Relaxed surfaces of BiAlZnS4 (P4/nnc)

Miller indices refer to the conventional cell with roughly a = 7.0 Å, c = 12.2 Å. A slab's termination, or an adsorbate's site, needn't be the most stable one. Unless it was free, the lattice is the bulk crystal's, which may come from another functional.

A (110) slab (12 Al, 12 Bi, 48 S and 12 Zn atoms), relaxed in r2SCAN+rVV10 with the first 32 atoms held:
84
Lattice="9.9408 0 0 0 12.087 0 0 0 29.3712" pbc="T T F"
Bi 4.97 0.466 12.2
Bi 4.97 5.577 12.2
Bi 0 6.51 12.2
Bi 0 11.621 12.2
S 7.436 1.54 12.941
S 2.505 4.503 12.941
S 7.475 7.584 12.941
S 2.465 10.547 12.941
Zn 2.485 0 14.686
Zn 7.456 0 14.686
S 0.741 1.54 14.705
S 4.229 1.54 14.666
Al 2.485 3.022 14.686
Al 7.456 3.022 14.686
S 5.711 4.503 14.666
S 9.2 4.503 14.705
Zn 2.485 6.044 14.686
Zn 7.456 6.044 14.686
S 0.741 7.584 14.666
S 4.229 7.584 14.705
Al 2.485 9.065 14.686
Al 7.456 9.065 14.686
S 5.711 10.547 14.705
S 9.2 10.547 14.666
S 7.475 1.54 16.43
S 2.465 4.503 16.43
S 7.436 7.584 16.43
S 2.505 10.547 16.43
Bi 0 0.466 17.171
Bi 0 5.577 17.171
Bi 4.97 6.51 17.171
Bi 4.97 11.621 17.171
Bi 9.936 0.026 7.851
S 2.296 1.617 7.884
S 7.296 4.393 7.857
Bi 4.976 6.07 7.851
S 2.674 7.66 7.884
S 7.615 10.436 7.857
Zn 2.918 0.111 9.541
Zn 2.053 6.155 9.541
Al 7.254 3.025 9.642
Zn 7.866 5.858 9.561
Al 7.657 9.069 9.642
Zn 7.045 11.902 9.561
S 5.57 1.542 9.723
Al 2.164 2.975 9.692
S 4.004 4.541 9.706
S 9.341 7.585 9.723
Al 2.807 9.019 9.692
S 0.966 10.584 9.706
S 8.998 1.427 9.761
S 0.557 4.494 9.78
S 5.914 7.47 9.761
S 4.413 10.538 9.78
S 2.468 1.505 11.408
S 7.385 4.456 11.405
S 2.503 7.549 11.408
S 7.526 10.5 11.405
S 2.415 1.587 17.966
S 7.438 4.538 17.963
S 2.555 7.631 17.966
S 7.473 10.582 17.963
S 5.527 1.549 19.591
S 0.6 4.502 19.648
S 4.027 4.617 19.611
S 9.384 7.593 19.591
S 4.371 10.545 19.648
S 0.943 10.661 19.611
S 8.974 1.503 19.665
Al 2.284 3.018 19.729
Al 7.134 3.069 19.679
S 5.937 7.547 19.665
Al 2.687 9.062 19.729
Al 7.777 9.112 19.679
Zn 2.896 0.185 19.81
Zn 7.888 5.932 19.83
Zn 2.075 6.229 19.81
Zn 7.023 11.976 19.83
S 2.326 1.651 21.514
S 7.267 4.427 21.487
Bi 4.965 6.017 21.52
S 2.644 7.694 21.514
S 7.644 10.47 21.487
Bi 0.005 12.061 21.52

A (111) slab (12 Al, 12 Bi, 48 S and 12 Zn atoms), relaxed in r2SCAN+rVV10 with the first 46 atoms held:
84
Lattice="9.9408 0 0 4.9704 13.0691 0 0 0 30.3054" pbc="T T F"
S 7.475 7.201 11.583
Al 7.456 12.083 11.705
Al 12.426 12.083 11.705
S 7.475 3.897 11.827
S 5.711 0.392 12.25
S 9.2 0.377 12.287
Bi 9.941 7.912 12.677
S 12.446 10.05 12.755
Zn 2.485 1.809 12.854
Zn 7.456 1.809 12.854
S 12.406 6.637 12.954
Bi 4.97 8.775 13.032
S 10.682 3.241 13.422
S 4.229 3.226 13.458
S 7.436 12.79 13.882
Al 2.485 4.603 14.003
Al 7.456 4.603 14.003
S 7.436 9.486 14.125
S 9.2 5.981 14.549
S 5.711 5.966 14.585
Bi 9.941 0.432 14.975
S 7.436 2.57 15.053
Zn 7.456 7.398 15.153
Zn 12.426 7.398 15.153
Bi 4.97 1.295 15.33
S 12.446 12.226 15.252
S 4.229 8.83 15.72
S 10.682 8.815 15.757
S 2.505 5.31 16.18
Al 7.456 10.193 16.302
Al 12.426 10.193 16.302
S 2.505 2.006 16.424
S 5.711 11.57 16.847
S 9.2 11.555 16.884
Bi 4.97 6.022 17.274
S 7.475 8.159 17.352
Zn 7.456 12.987 17.451
Zn 12.426 12.987 17.451
S 7.436 4.747 17.551
Bi 9.941 6.884 17.629
S 5.711 1.35 18.019
S 9.2 1.335 18.055
S 12.406 10.9 18.478
Al 2.485 2.713 18.6
Al 7.456 2.713 18.6
S 12.406 7.596 18.722
S 2.805 6.43 7.134
S 7.719 8.246 8.248
Zn 10.986 6.317 8.402
S 5.893 4.936 8.866
S 9.346 4.912 8.918
Al 3.95 6.07 8.942
Bi 9.79 10.169 9.06
Al 7.658 6.327 9.487
S 12.296 11.47 9.505
S 10.867 8.06 10.026
Zn 6.575 8.935 10.088
S 4.445 7.869 10.204
S 2.822 4.484 10.357
Zn 12.768 9.422 10.44
S 2.585 1.048 10.608
Bi 10.509 3.114 10.699
Bi 5.075 3.034 10.799
S 5.714 10.767 11.131
S 9.194 10.668 11.442
S 10.687 4.128 18.863
S 4.227 4.03 19.175
Bi 4.866 11.762 19.507
Bi 9.373 11.682 19.607
S 2.385 0.679 19.697
Zn 7.114 5.374 19.866
S 7.119 10.313 19.949
S 5.496 6.927 20.101
Zn 3.366 5.861 20.217
S 9.014 6.736 20.28
S 7.586 3.326 20.8
Al 12.224 8.469 20.819
Bi 10.092 4.627 21.245
Al 5.991 8.726 21.363
S 4.048 9.86 21.439
S 10.536 9.884 21.388
Zn 8.896 8.479 21.903
S 12.162 6.55 22.057
S 7.136 8.366 23.171
